Relaxed structures from a DFT study of interstitial H near the interface of Al2O3 on 4H-SiC(0001)

They can include metastable forms and reference structures, such as a clean host or a free molecule. Learned potentials proposed many of the starting structures, and made any amorphous part.

A periodic cell (Al50C75H5O81Si75, charge +1), relaxed in HSE06:
286
Lattice="11.0974 0 0 -0.4268 11.0892 0 0.2194 0.2714 24.2736" pbc="T T T"
C 8.164 0.789 0.125
C 10.312 3.074 0.225
C 7.301 3.738 0.217
C 4.27 4.431 0.182
C 6.472 6.648 0.229
C 0.424 8.2 0.208
C 5.573 9.619 0.186
C 0.044 0.082 0.289
C 5.161 1.51 0.321
C 3.417 7.508 0.279
C 8.666 8.905 0.253
C 2.576 10.471 0.274
C 2.203 2.329 0.372
C 1.278 5.227 0.367
C 9.447 5.971 0.43
Si 6.471 0.258 0.806
Si 8.593 2.513 0.793
Si 5.595 3.263 0.847
Si 4.726 6.184 0.768
Si 6.881 8.394 0.793
Si 0.446 1.832 0.881
Si 7.718 5.441 0.905
Si 1.69 7.007 0.865
Si 3.908 9.203 0.904
Si 0.862 9.891 0.883
Si 8.987 10.674 0.855
Si 3.477 1.065 0.986
Si 2.623 4.048 1
Si 9.901 7.693 0.987
Si 10.693 4.732 1.054
C 6.456 0.292 2.727
C 8.587 2.516 2.727
C 4.723 6.219 2.708
C 6.893 8.433 2.715
C 3.46 1.053 2.831
C 0.478 1.796 2.778
C 5.591 3.264 2.754
C 2.606 4.019 2.848
C 7.72 5.465 2.792
C 1.738 6.962 2.773
C 9.868 7.702 2.844
C 3.878 9.2 2.779
C 0.903 9.919 2.776
C 9.009 10.663 2.756
C 10.706 4.735 2.886
Si 1.743 0.552 3.414
Si 9.856 1.298 3.39
Si 6.88 2.023 3.362
Si 3.901 2.784 3.431
Si 8.983 4.228 3.428
Si 6.005 4.992 3.385
Si 3.034 5.754 3.41
Si 8.147 7.199 3.401
Si 5.173 7.943 3.353
Si 2.174 8.686 3.406
Si 10.287 9.438 3.41
Si 7.303 10.157 3.373
Si 4.332 10.906 3.41
Si 0.9 3.503 3.453
Si 0.049 6.474 3.453
C 1.748 0.551 5.306
C 9.858 1.3 5.296
C 6.872 2.028 5.275
C 3.892 2.774 5.317
C 0.905 3.502 5.329
C 8.996 4.243 5.319
C 6.008 4.994 5.288
C 3.032 5.739 5.307
C 0.046 6.47 5.331
C 8.145 7.209 5.297
C 5.165 7.946 5.268
C 2.177 8.683 5.303
C 10.287 9.441 5.299
C 7.298 10.16 5.277
C 4.316 10.904 5.299
Si 6.449 0.303 5.907
Si 3.459 1.044 5.919
Si 0.47 1.778 5.93
Si 8.568 2.521 5.923
Si 5.603 3.267 5.912
Si 2.612 4.008 5.929
Si 10.716 4.735 5.923
Si 7.716 5.485 5.911
Si 4.737 6.229 5.915
Si 1.753 6.962 5.936
Si 9.856 7.715 5.904
Si 6.865 8.441 5.907
Si 3.887 9.178 5.913
Si 0.899 9.915 5.924
Si 8.999 10.663 5.912
C 6.439 0.303 7.796
C 3.456 1.045 7.805
C 0.473 1.776 7.819
C 8.562 2.527 7.824
C 5.604 3.274 7.807
C 2.611 4.002 7.819
C 10.723 4.734 7.808
C 7.732 5.497 7.81
C 4.737 6.228 7.81
C 1.749 6.952 7.825
C 9.858 7.724 7.785
C 6.859 8.443 7.802
C 3.88 9.18 7.812
C 0.899 9.905 7.813
C 8.995 10.664 7.803
Si 8.131 0.795 8.437
Si 5.166 1.541 8.417
Si 2.187 2.276 8.441
Si 10.281 3.003 8.426
Si 7.298 3.785 8.446
Si 4.319 4.498 8.431
Si 1.332 5.224 8.449
Si 9.46 6.004 8.36
Si 6.443 6.721 8.432
Si 3.452 7.459 8.443
Si 0.464 8.18 8.441
Si 8.563 8.938 8.428
Si 5.583 9.673 8.449
Si 2.599 10.415 8.446
Si 10.714 11.132 8.428
C 8.109 0.793 10.337
C 5.16 1.55 10.29
C 10.271 2.995 10.314
C 4.323 4.492 10.331
H 8.897 5.064 10.281
C 9.518 5.983 10.254
C 6.407 6.745 10.325
C 3.425 7.462 10.342
C 0.438 8.138 10.34
C 8.548 8.934 10.313
C 10.714 11.11 10.313
C 2.191 2.279 10.354
C 7.296 3.814 10.392
C 1.354 5.203 10.368
C 5.566 9.674 10.355
C 2.585 10.419 10.353
Si 0.471 1.751 10.893
Si 8.554 2.506 10.914
Si 5.589 3.251 10.927
Si 4.701 6.235 10.933
Si 8.988 10.661 10.909
Si 6.391 0.307 10.978
Si 3.473 1.058 10.959
Si 2.636 3.992 10.952
Si 10.769 4.696 10.957
Si 1.737 6.927 10.972
Si 9.815 7.736 10.98
Si 6.843 8.461 10.999
Si 3.86 9.18 10.955
Si 0.883 9.867 10.95
Si 7.518 5.557 11.136
H 0.494 1.715 12.367
H 4.713 6.208 12.423
O 10.497 4.687 12.514
O 9.075 10.729 12.54
O 6.178 0.366 12.607
O 3.629 1.152 12.632
O 8.446 2.447 12.569
O 5.601 3.192 12.594
O 2.781 4.014 12.631
O 1.826 6.873 12.629
O 9.712 7.881 12.62
O 6.881 8.33 12.594
O 3.76 9.267 12.602
O 0.865 9.645 12.588
O 7.904 5.791 12.663
Al 4.25 10.828 13.479
Al 4.007 2.889 13.574
Al 8.077 7.489 13.578
Al 9.394 4.027 13.711
Al 1.993 8.475 13.691
Al 10.187 9.424 13.704
Al 9.581 1.011 13.765
Al 6.903 2.344 13.754
Al 2.564 5.411 13.951
O 10.37 2.577 14.129
O 10.513 11.105 14.397
O 7.97 1.021 14.603
O 5.146 1.941 14.634
O 7.75 3.773 14.568
O 8.691 8.934 14.62
O 2.71 10.134 14.59
O 3.938 4.383 14.734
O 2.876 7.075 14.725
O 0.466 8.735 14.781
O 2.062 1.691 14.879
Al 1.115 11.07 14.898
O 1.268 4.546 14.956
Al 0.73 2.796 15.08
O 9.782 5.178 15.064
O 5.152 10.46 15.129
O 7.653 6.825 15.238
Al 7.963 5.135 15.727
Al 6.686 11.179 15.781
Al 0.148 5.481 15.995
Al 3.825 9.613 16.066
Al 8.158 8.394 16.237
Al 4.748 1.381 16.253
Al 4.452 4.391 16.424
Al 2.845 7.161 16.488
O 10.968 2.387 16.637
O 0.982 6.883 16.632
Al 0.381 8.611 16.617
O 0.591 10.69 16.624
O 6.245 4.371 16.747
O 4.529 8.007 16.824
O 2.309 8.883 16.837
O 6.409 1.385 16.887
O 7.368 10.016 16.899
O 3.473 11.121 17.012
O 4.061 2.775 17.143
O 9.712 8.462 17.153
O 8.898 5.074 17.32
O 3.26 5.532 17.264
Al 0.242 0.956 17.596
O 0.359 4.695 17.641
Al 6.857 2.945 17.704
O 7.292 7.45 17.71
Al 10.046 3.569 17.758
Al 1.927 10.443 17.856
O 8.54 2.63 18.094
Al 5.629 7.783 18.207
O 1.861 1.097 18.386
Al 1.889 5.168 18.421
Al 8.64 6.482 18.367
O 9.662 11.216 18.548
Al 3.288 2.116 18.59
O 0.586 9.064 18.619
Al 7.126 10.311 18.688
O 5.548 9.482 18.889
Al 9.902 9.077 18.985
O 10.654 2.592 19.221
O 2.383 3.555 19.21
O 2.707 9.985 19.34
Al 9.152 1.452 19.403
O 6.164 3.463 19.36
O 9.819 7.243 19.424
O 7.377 0.813 19.544
O 4.608 1.184 19.482
O 5.36 6.462 19.515
O 8.191 9.302 19.616
O 1.698 6.433 19.684
Al 4.311 10.463 19.682
O 8.132 5.514 19.767
Al 1.783 8.42 19.841
Al 6.475 5.12 19.951
Al 1.018 2.836 20.124
Al 5.915 2.055 20.461
O 3.375 8.125 20.62
Al 9.429 6.294 20.928
O 10.205 9.697 20.963
O 1.518 1.367 21.055
Al 4.426 6.888 21.064
O 9.616 1.159 21.203
O 0.672 4.179 21.194
Al 1.503 5.811 21.43
Al 8.513 9.187 21.415
O 4.506 10.323 21.444
Al 11.152 0.262 21.5
O 1.367 9.094 21.523
O 4.418 2.555 21.61
O 3.42 5.47 21.609
O 11.023 6.845 21.735
O 8.278 7.4 21.716
O 7.203 2.34 21.791
O 6.444 5.147 21.785
O 5.725 7.874 21.86
O 9.243 4.697 22.019
Al 3.024 9.327 22.05
O 7.262 10.359 21.971
Al 2.985 1.44 22.138
Al 8.255 0.942 22.382
Al 7.655 3.958 22.523
Al -0.012 8.529 22.528
Al 5.747 9.593 22.494
Al 3.939 4.064 22.623
Al 6.883 6.784 22.574
Al 10.835 4.216 22.74
O 3.528 8.055 23.143
O 9.353 9.143 23.131
O 2.756 10.961 23.05
O 0.377 0.338 23.151
O 2.609 2.813 23.192
O 1.222 5.26 23.228
H 5.355 1.778 23.502
H 9.717 6.289 23.616

A periodic cell (Al50C75H5O81Si75, net moment 1 μB), relaxed in HSE06:
286
Lattice="11.0974 0 0 -0.4268 11.0892 0 0.2194 0.2714 24.2736" pbc="T T T"
C 8.167 0.789 0.126
C 10.316 3.074 0.226
C 7.304 3.738 0.218
C 4.273 4.43 0.183
C 6.476 6.648 0.229
C 0.427 8.2 0.21
C 5.576 9.619 0.187
C 0.047 0.082 0.29
C 5.164 1.51 0.322
C 3.42 7.509 0.28
C 8.669 8.904 0.256
C 2.578 10.472 0.275
C 2.205 2.329 0.373
C 1.281 5.228 0.369
C 9.451 5.971 0.43
Si 6.475 0.257 0.81
Si 8.597 2.513 0.796
Si 4.729 6.184 0.773
Si 6.884 8.394 0.797
Si 0.45 1.832 0.885
Si 5.598 3.262 0.851
Si 7.722 5.441 0.908
Si 1.694 7.008 0.87
Si 3.911 9.203 0.907
Si 0.864 9.892 0.887
Si 8.991 10.673 0.859
Si 3.48 1.065 0.989
Si 2.626 4.048 1.004
Si 9.904 7.692 0.992
Si 10.697 4.733 1.058
C 6.461 0.291 2.728
C 8.592 2.515 2.727
C 4.728 6.22 2.708
C 6.898 8.433 2.716
C 3.465 1.053 2.832
C 0.483 1.797 2.779
C 5.595 3.264 2.754
C 2.61 4.019 2.849
C 7.724 5.465 2.791
C 1.742 6.962 2.776
C 9.873 7.701 2.845
C 3.882 9.2 2.78
C 0.907 9.92 2.776
C 9.014 10.662 2.756
C 10.71 4.735 2.887
Si 1.748 0.552 3.42
Si 9.861 1.297 3.395
Si 6.885 2.023 3.367
Si 3.905 2.784 3.438
Si 8.988 4.229 3.432
Si 6.01 4.991 3.39
Si 3.04 5.754 3.416
Si 8.151 7.198 3.407
Si 5.177 7.943 3.36
Si 2.179 8.687 3.411
Si 10.292 9.437 3.417
Si 7.309 10.156 3.379
Si 4.336 10.906 3.416
Si 0.904 3.504 3.461
Si 0.053 6.473 3.462
C 1.754 0.552 5.307
C 9.865 1.299 5.295
C 6.877 2.027 5.275
C 3.897 2.775 5.319
C 0.908 3.504 5.333
C 8.999 4.241 5.315
C 6.015 4.994 5.287
C 3.041 5.738 5.306
C 0.053 6.469 5.336
C 8.15 7.207 5.296
C 5.171 7.946 5.27
C 2.184 8.686 5.302
C 10.294 9.438 5.302
C 7.305 10.159 5.279
C 4.322 10.904 5.301
Si 6.455 0.302 5.913
Si 3.465 1.046 5.926
Si 0.476 1.78 5.938
Si 8.574 2.519 5.927
Si 5.608 3.268 5.92
Si 2.615 4.01 5.941
Si 10.714 4.735 5.937
Si 7.723 5.484 5.923
Si 4.747 6.228 5.924
Si 1.764 6.963 5.938
Si 9.859 7.71 5.92
Si 6.873 8.439 5.917
Si 3.894 9.177 5.921
Si 0.905 9.914 5.932
Si 9.008 10.662 5.918
C 6.446 0.3 7.798
C 3.464 1.047 7.809
C 0.481 1.775 7.821
C 8.569 2.52 7.815
C 5.612 3.273 7.807
C 2.614 4.008 7.825
C 10.711 4.719 7.81
C 7.735 5.49 7.804
C 4.751 6.227 7.813
C 1.778 6.959 7.813
C 9.85 7.722 7.789
C 6.867 8.441 7.805
C 3.89 9.181 7.816
C 0.908 9.905 7.816
C 9.005 10.665 7.804
Si 8.139 0.793 8.439
Si 5.176 1.544 8.422
Si 2.193 2.281 8.447
Si 10.281 2.998 8.432
Si 4.326 4.5 8.438
Si 9.449 5.992 8.436
Si 0.471 8.166 8.448
Si 8.572 8.939 8.435
Si 10.724 11.132 8.434
Si 7.314 3.783 8.454
Si 1.317 5.239 8.461
Si 6.461 6.713 8.451
Si 3.47 7.456 8.451
Si 5.595 9.668 8.457
Si 2.609 10.416 8.451
H 0.018 6.468 9.265
C 8.117 0.787 10.335
C 5.178 1.557 10.294
C 10.271 2.987 10.314
C 4.333 4.492 10.334
C 9.454 6.006 10.324
C 6.464 6.711 10.335
C 8.57 8.945 10.314
C 10.728 11.121 10.317
C 2.2 2.283 10.357
C 7.325 3.804 10.371
C 1.334 5.203 10.382
C 3.458 7.449 10.35
C 0.484 8.174 10.358
C 5.585 9.661 10.362
C 2.611 10.431 10.357
Si 0.475 1.765 10.898
Si 8.555 2.507 10.898
Si 5.626 3.27 10.917
Si 4.764 6.225 10.94
Si 8.998 10.662 10.905
Si 6.403 0.299 10.977
Si 3.493 1.071 10.958
Si 2.635 4.002 10.951
Si 10.686 4.719 10.952
Si 7.774 5.549 11.037
Si 1.761 6.926 10.977
Si 9.85 7.737 10.97
Si 6.872 8.429 10.994
Si 3.878 9.172 10.955
Si 0.91 9.896 10.957
H 0.498 1.72 12.373
H 4.736 6.198 12.431
O 10.563 4.655 12.531
O 9.076 10.739 12.538
O 6.178 0.353 12.607
O 3.639 1.164 12.635
O 8.441 2.444 12.561
O 5.622 3.197 12.59
O 2.794 4.02 12.632
O 1.842 6.88 12.638
O 9.741 7.909 12.62
O 6.907 8.298 12.592
O 3.757 9.265 12.607
O 0.891 9.691 12.601
O 7.984 5.73 12.66
Al 4.247 10.835 13.473
Al 4.039 2.916 13.552
Al 8.102 7.435 13.554
Al 6.91 2.359 13.748
Al 9.366 4.079 13.675
Al 2.014 8.493 13.677
Al 10.157 9.439 13.692
Al 9.564 1.039 13.751
Al 2.561 5.419 13.939
O 10.333 2.604 14.142
O 10.469 11.113 14.417
O 7.958 1.028 14.602
O 5.146 1.96 14.636
O 7.744 3.771 14.585
O 8.69 8.911 14.618
O 2.719 10.135 14.599
O 3.941 4.396 14.732
O 2.878 7.082 14.73
O 0.477 8.784 14.777
O 2.018 1.654 14.894
Al 1.082 11.03 14.877
O 1.272 4.54 14.96
Al 0.709 2.788 15.066
O 9.775 5.203 15.061
O 5.143 10.48 15.14
O 7.64 6.819 15.24
Al 7.964 5.137 15.723
Al 6.683 11.186 15.781
Al 0.148 5.48 15.981
Al 3.817 9.619 16.067
Al 4.741 1.375 16.242
Al 8.151 8.385 16.223
Al 4.442 4.389 16.42
Al 2.838 7.164 16.486
O 10.958 2.391 16.645
O 0.971 6.891 16.616
Al 0.373 8.619 16.605
O 0.579 10.67 16.628
O 6.228 4.374 16.761
O 4.526 8.011 16.828
O 2.306 8.882 16.85
O 6.399 1.385 16.894
O 7.363 10.017 16.898
O 3.467 11.123 17.027
O 4.048 2.77 17.136
O 9.705 8.461 17.155
O 8.886 5.068 17.323
O 3.251 5.534 17.267
Al 0.234 0.943 17.569
O 0.349 4.705 17.639
Al 6.849 2.948 17.698
O 7.289 7.45 17.714
Al 10.038 3.571 17.758
Al 1.919 10.44 17.859
O 8.53 2.629 18.092
Al 5.626 7.785 18.205
O 1.843 1.093 18.385
Al 1.881 5.165 18.418
Al 8.636 6.478 18.363
O 9.655 11.229 18.546
Al 3.276 2.107 18.578
O 0.58 9.061 18.63
Al 7.126 10.314 18.684
O 5.547 9.483 18.893
Al 9.897 9.067 18.98
O 10.63 2.621 19.243
O 2.375 3.55 19.205
O 2.699 9.988 19.349
Al 9.148 1.461 19.403
O 6.161 3.462 19.364
O 9.814 7.239 19.423
O 4.599 1.186 19.485
O 5.358 6.462 19.518
O 7.371 0.813 19.551
O 8.192 9.306 19.616
O 1.696 6.43 19.685
Al 4.307 10.465 19.679
O 8.128 5.514 19.769
Al 1.78 8.419 19.843
Al 6.472 5.118 19.95
Al 1.009 2.837 20.122
Al 5.915 2.052 20.459
O 3.374 8.123 20.619
Al 9.426 6.292 20.928
O 10.206 9.697 20.967
O 1.514 1.368 21.055
Al 4.426 6.888 21.064
O 9.612 1.155 21.205
O 0.679 4.178 21.2
Al 1.504 5.81 21.431
Al 8.514 9.188 21.416
O 4.507 10.321 21.443
Al 11.149 0.262 21.501
O 1.367 9.089 21.527
O 4.418 2.554 21.613
O 3.422 5.469 21.61
O 11.021 6.843 21.735
O 8.278 7.4 21.715
O 7.202 2.34 21.793
O 6.445 5.147 21.786
O 5.725 7.873 21.86
O 9.245 4.696 22.019
Al 3.024 9.327 22.05
O 7.262 10.358 21.973
Al 2.983 1.442 22.137
Al 8.254 0.941 22.385
Al 7.656 3.958 22.525
Al -0.013 8.527 22.532
Al 5.746 9.592 22.496
Al 3.939 4.064 22.627
Al 6.884 6.784 22.575
Al 10.838 4.219 22.743
O 2.756 10.962 23.049
O 3.531 8.056 23.143
O 9.353 9.141 23.132
O 0.378 0.338 23.151
O 2.609 2.814 23.193
O 1.225 5.265 23.23
H 5.359 1.777 23.503
H 9.722 6.289 23.616

A periodic cell (Al50C75H5O81Si75, net moment 1 μB), relaxed in HSE06:
286
Lattice="11.0974 0 0 -0.4268 11.0892 0 0.2194 0.2714 24.2736" pbc="T T T"
C 8.165 0.789 0.12
C 10.314 3.071 0.216
C 7.303 3.737 0.215
C 4.272 4.428 0.179
C 6.476 6.647 0.225
C 0.426 8.198 0.204
C 8.668 8.904 0.249
C 5.578 9.62 0.177
C 0.046 0.081 0.282
C 5.165 1.51 0.315
C 3.421 7.506 0.267
C 2.578 10.471 0.265
C 2.205 2.327 0.365
C 1.28 5.225 0.363
C 9.45 5.969 0.423
Si 6.475 0.257 0.804
Si 8.596 2.512 0.792
Si 5.598 3.261 0.847
Si 4.73 6.182 0.765
Si 6.884 8.394 0.789
Si 8.989 10.674 0.85
Si 0.448 1.831 0.876
Si 7.721 5.439 0.902
Si 1.694 7.005 0.86
Si 3.913 9.202 0.893
Si 0.864 9.891 0.877
Si 3.481 1.064 0.979
Si 2.625 4.044 0.998
Si 10.695 4.728 1.047
Si 9.903 7.69 0.983
C 6.461 0.291 2.723
C 8.591 2.515 2.724
C 4.73 6.219 2.7
C 6.897 8.434 2.706
C 9.011 10.664 2.744
C 3.468 1.052 2.82
C 0.481 1.798 2.769
C 5.595 3.263 2.751
C 2.609 4.015 2.842
C 7.724 5.462 2.784
C 1.744 6.959 2.764
C 9.871 7.699 2.835
C 3.887 9.2 2.764
C 0.907 9.921 2.766
C 10.708 4.729 2.874
Si 1.749 0.558 3.404
Si 9.861 1.296 3.389
Si 6.885 2.022 3.364
Si 3.905 2.782 3.432
Si 8.989 4.227 3.429
Si 6.01 4.99 3.386
Si 3.043 5.749 3.404
Si 0.052 6.465 3.443
Si 8.146 7.196 3.394
Si 5.178 7.943 3.352
Si 2.186 8.687 3.391
Si 10.287 9.44 3.399
Si 7.309 10.156 3.372
Si 4.337 10.904 3.408
Si 0.902 3.504 3.456
C 1.757 0.564 5.283
C 9.864 1.298 5.292
C 6.878 2.026 5.272
C 3.898 2.774 5.315
C 0.906 3.505 5.333
C 9.001 4.24 5.316
C 6.016 4.992 5.285
C 3.047 5.732 5.288
C 0.048 6.451 5.31
C 8.141 7.204 5.277
C 5.173 7.945 5.265
C 2.201 8.689 5.275
C 10.282 9.447 5.278
C 7.304 10.159 5.274
C 4.323 10.903 5.296
Si 6.456 0.301 5.91
Si 3.465 1.044 5.919
Si 0.477 1.779 5.932
Si 8.575 2.518 5.925
Si 5.609 3.267 5.916
Si 2.616 4.01 5.933
Si 10.715 4.737 5.939
Si 7.725 5.484 5.918
Si 4.745 6.227 5.918
Si 1.76 6.962 5.902
Si 9.857 7.706 5.881
Si 6.875 8.438 5.912
Si 3.897 9.176 5.913
Si 0.908 9.918 5.884
Si 9.006 10.662 5.912
C 6.448 0.297 7.797
C 3.469 1.047 7.806
C 0.48 1.781 7.821
C 8.573 2.519 7.815
C 5.614 3.272 7.805
C 2.616 4.005 7.823
C 10.718 4.744 7.83
C 7.737 5.489 7.803
C 4.748 6.227 7.812
C 1.794 6.92 7.802
C 9.81 7.697 7.772
Si 0.476 8.202 7.796
C 6.871 8.44 7.804
C 3.885 9.175 7.817
C 0.927 9.974 7.783
C 9.01 10.658 7.807
Si 8.142 0.789 8.44
Si 5.18 1.543 8.42
Si 2.195 2.277 8.444
Si 10.284 3.006 8.435
Si 4.329 4.498 8.437
Si 9.437 5.991 8.45
Si 6.46 6.712 8.448
Si 8.575 8.934 8.448
Si 10.723 11.14 8.441
Si 7.315 3.78 8.453
Si 1.332 5.225 8.467
Si 3.465 7.451 8.461
Si 5.595 9.664 8.454
Si 2.616 10.42 8.455
H 0.456 7.941 9.588
C 8.121 0.78 10.337
C 5.181 1.552 10.293
C 10.272 2.987 10.317
C 4.332 4.487 10.333
C 9.457 6.009 10.326
C 6.465 6.707 10.331
C 8.58 8.931 10.335
C 10.733 11.111 10.327
C 2.202 2.278 10.357
C 7.327 3.8 10.37
C 1.33 5.205 10.381
C 3.449 7.44 10.366
C 5.583 9.655 10.359
C 2.61 10.423 10.363
C 0.486 8.143 10.655
Si 0.477 1.764 10.9
Si 8.556 2.502 10.9
Si 5.628 3.266 10.917
Si 10.683 4.725 10.947
Si 4.77 6.217 10.94
Si 9.001 10.655 10.916
Si 6.404 0.293 10.977
Si 3.497 1.067 10.96
Si 2.634 3.996 10.953
Si 7.778 5.547 11.035
Si 6.865 8.423 10.996
Si 3.878 9.165 10.963
Si 0.921 9.915 11.023
Si 1.787 6.88 11.061
Si 9.819 7.708 11.056
H 0.501 1.718 12.375
H 4.75 6.188 12.43
O 10.558 4.672 12.528
O 6.177 0.339 12.606
O 3.645 1.157 12.637
O 8.438 2.436 12.563
O 5.624 3.193 12.59
O 2.796 4.01 12.633
O 6.874 8.294 12.595
O 3.757 9.257 12.615
O 9.077 10.736 12.55
O 7.965 5.732 12.661
O 1.896 6.814 12.711
O 9.683 7.898 12.699
O 0.923 9.764 12.675
Al 4.04 2.915 13.55
Al 4.252 10.827 13.479
Al 8.053 7.436 13.581
Al 9.372 4.092 13.68
Al 2.032 8.494 13.728
Al 9.552 1.049 13.757
Al 6.91 2.367 13.755
Al 10.101 9.442 13.751
Al 2.573 5.427 13.957
O 10.335 2.611 14.135
O 10.427 11.112 14.461
O 7.95 1.035 14.608
O 5.146 1.962 14.637
O 7.75 3.776 14.585
O 8.619 8.941 14.649
O 2.727 10.117 14.622
O 3.948 4.399 14.734
O 2.901 7.1 14.772
O 0.457 8.78 14.797
O 2.003 1.633 14.876
Al 1.065 11.006 14.85
O 1.28 4.537 14.969
Al 0.711 2.784 15.063
O 9.779 5.207 15.07
O 5.146 10.482 15.15
O 7.627 6.812 15.259
Al 7.963 5.132 15.735
Al 6.689 11.184 15.789
Al 0.155 5.48 15.989
Al 3.825 9.616 16.085
Al 4.746 1.372 16.243
Al 8.129 8.387 16.254
Al 4.447 4.39 16.424
Al 2.846 7.168 16.52
O 10.957 2.393 16.642
O 0.976 6.89 16.633
Al 0.373 8.618 16.631
O 0.584 10.664 16.627
O 6.234 4.373 16.761
O 6.401 1.386 16.897
O 4.533 8.016 16.853
O 2.312 8.883 16.876
O 7.353 10.022 16.921
O 3.475 11.124 17.039
O 4.049 2.77 17.132
O 9.696 8.457 17.163
O 8.887 5.068 17.33
O 3.259 5.531 17.279
Al 0.232 0.937 17.553
O 0.351 4.703 17.645
Al 6.85 2.946 17.701
O 7.285 7.451 17.731
Al 10.04 3.571 17.759
Al 1.921 10.451 17.859
O 8.531 2.627 18.087
Al 5.626 7.788 18.231
O 1.839 1.103 18.376
Al 1.883 5.164 18.423
Al 8.638 6.478 18.369
O 9.658 11.232 18.545
Al 3.277 2.11 18.575
O 0.574 9.056 18.629
Al 7.118 10.322 18.701
O 5.543 9.488 18.911
Al 9.894 9.069 18.988
O 10.624 2.629 19.246
O 2.378 3.551 19.207
Al 9.152 1.466 19.401
O 6.161 3.463 19.363
O 9.813 7.24 19.43
O 2.681 10.009 19.364
O 4.597 1.19 19.485
O 5.357 6.461 19.529
O 7.369 0.823 19.557
O 8.189 9.31 19.622
O 1.697 6.433 19.688
Al 4.297 10.47 19.683
O 8.126 5.514 19.773
Al 1.78 8.42 19.84
Al 6.47 5.118 19.954
Al 1.009 2.837 20.116
Al 5.917 2.053 20.457
O 3.385 8.135 20.601
Al 9.424 6.29 20.931
O 1.514 1.368 21.048
O 10.208 9.697 20.962
Al 4.421 6.895 21.073
O 9.613 1.157 21.202
O 0.678 4.179 21.194
Al 1.501 5.81 21.43
Al 8.516 9.189 21.417
O 4.507 10.328 21.445
Al 11.149 0.264 21.494
O 1.369 9.074 21.526
O 4.42 2.557 21.61
O 3.419 5.473 21.611
O 11.017 6.839 21.737
O 8.278 7.401 21.716
O 7.202 2.342 21.792
O 6.443 5.146 21.788
O 5.728 7.878 21.859
O 9.243 4.695 22.017
Al 3.025 9.33 22.042
O 7.265 10.361 21.97
Al 2.984 1.444 22.129
Al 8.254 0.944 22.38
Al 7.655 3.958 22.524
Al -0.012 8.523 22.529
Al 5.75 9.596 22.489
Al 3.939 4.064 22.622
Al 6.883 6.785 22.573
Al 10.836 4.214 22.735
O 2.751 10.962 23.039
O 0.379 0.34 23.144
O 3.529 8.048 23.128
O 9.356 9.143 23.127
O 2.607 2.814 23.185
O 1.224 5.259 23.225
H 5.363 1.779 23.495
H 9.719 6.287 23.609
